Relaxed crystal structures

Ba3Er2O5Cl2 (I4/mmm), relaxed in r2SCAN:
{"group": "I4/mmm", "cell": {"a": 4.384, "c": 24.823}, "sites": [["Ba", "2a", 0, 0, 0], ["Ba", "4e", 0, 0, 0.1612], ["Er", "4e", 0, 0, 0.4154], ["O", "2b", 0, 0, 0.5], ["O", "8g", 0, 0.5, 0.0956], ["Cl", "4e", 0, 0, 0.2955]]}

Ba3Er2O5I2 (I4/mmm), relaxed in r2SCAN:
{"group": "I4/mmm", "cell": {"a": 4.427, "c": 28.449}, "sites": [["Ba", "2a", 0, 0, 0], ["Ba", "4e", 0, 0, 0.1387], ["Er", "4e", 0, 0, 0.4266], ["O", "2b", 0, 0, 0.5], ["O", "8g", 0, 0.5, 0.0821], ["I", "4e", 0, 0, 0.3039]]}

Sr3Er2O5Br2 (I4/mmm), relaxed in r2SCAN:
{"group": "I4/mmm", "cell": {"a": 4.312, "c": 25.058}, "sites": [["Sr", "2a", 0, 0, 0], ["Sr", "4e", 0, 0, 0.1538], ["Er", "4e", 0, 0, 0.4162], ["O", "2b", 0, 0, 0.5], ["O", "8g", 0, 0.5, 0.0954], ["Br", "4e", 0, 0, 0.2945]]}

Ra3Er2O5I2 (I4/mmm), relaxed in r2SCAN:
{"group": "I4/mmm", "cell": {"a": 4.479, "c": 28.821}, "sites": [["Ra", "2a", 0, 0, 0], ["Ra", "4e", 0, 0, 0.1402], ["Er", "4e", 0, 0, 0.4276], ["O", "2b", 0, 0, 0.5], ["O", "8g", 0, 0.5, 0.0811], ["I", "4e", 0, 0, 0.3021]]}

Ba2ErO3Cl (P4/nmm), no spin, relaxed in r2SCAN:
{"group": "P4/nmm", "origin": 2, "cell": {"a": 4.361, "c": 14.827}, "sites": [["Ba", "2c", 0.75, 0.75, 0.0951], ["Ba", "2c", 0.75, 0.75, 0.3522], ["Er", "2c", 0.25, 0.25, 0.2174], ["O", "2c", 0.25, 0.25, 0.0749], ["O", "4f", 0.75, 0.25, 0.24], ["Cl", "2c", 0.25, 0.25, 0.4236]]}

Ba2ErO3Br (P4/nmm), no spin, relaxed in r2SCAN:
{"group": "P4/nmm", "origin": 2, "cell": {"a": 4.383, "c": 15.29}, "sites": [["Ba", "2c", 0.75, 0.75, 0.0922], ["Ba", "2c", 0.75, 0.75, 0.3402], ["Er", "2c", 0.25, 0.25, 0.2101], ["O", "2c", 0.25, 0.25, 0.0723], ["O", "4f", 0.75, 0.25, 0.2314], ["Br", "2c", 0.25, 0.25, 0.4224]]}

Ra2ErO3Cl (P4/nmm), relaxed in r2SCAN:
{"group": "P4/nmm", "origin": 2, "cell": {"a": 4.416, "c": 15.279}, "sites": [["Ra", "2c", 0.75, 0.75, 0.0955], ["Ra", "2c", 0.75, 0.75, 0.3526], ["Er", "2c", 0.25, 0.25, 0.2169], ["O", "2c", 0.25, 0.25, 0.0789], ["O", "4f", 0.75, 0.25, 0.2381], ["Cl", "2c", 0.25, 0.25, 0.4223]]}

Ba3Er2O5Br2 (I4/mmm), relaxed in r2SCAN:
{"group": "I4/mmm", "cell": {"a": 4.406, "c": 25.744}, "sites": [["Ba", "2a", 0, 0, 0], ["Ba", "4e", 0, 0, 0.1547], ["Er", "4e", 0, 0, 0.4187], ["O", "2b", 0, 0, 0.5], ["O", "8g", 0, 0.5, 0.0915], ["Br", "4e", 0, 0, 0.296]]}

Ra3Er2O5Cl2 (I4/mmm), relaxed in r2SCAN:
{"group": "I4/mmm", "cell": {"a": 4.436, "c": 25.366}, "sites": [["Ra", "2a", 0, 0, 0], ["Ra", "4e", 0, 0, 0.161], ["Er", "4e", 0, 0, 0.4172], ["O", "2b", 0, 0, 0.5], ["O", "8g", 0, 0.5, 0.0934], ["Cl", "4e", 0, 0, 0.2969]]}

Ra3Er2O5Br2 (I4/mmm), relaxed in r2SCAN:
{"group": "I4/mmm", "cell": {"a": 4.459, "c": 26.256}, "sites": [["Ra", "2a", 0, 0, 0], ["Ra", "4e", 0, 0, 0.1549], ["Er", "4e", 0, 0, 0.4203], ["O", "2b", 0, 0, 0.5], ["O", "8g", 0, 0.5, 0.0897], ["Br", "4e", 0, 0, 0.2965]]}

Sr3Er2O5Cl2 (I4/mmm), relaxed in r2SCAN:
{"group": "I4/mmm", "cell": {"a": 4.299, "c": 23.936}, "sites": [["Sr", "2a", 0, 0, 0], ["Sr", "4e", 0, 0, 0.1615], ["Er", "4e", 0, 0, 0.4121], ["O", "2b", 0, 0, 0.5], ["O", "8g", 0, 0.5, 0.1005], ["Cl", "4e", 0, 0, 0.2915]]}
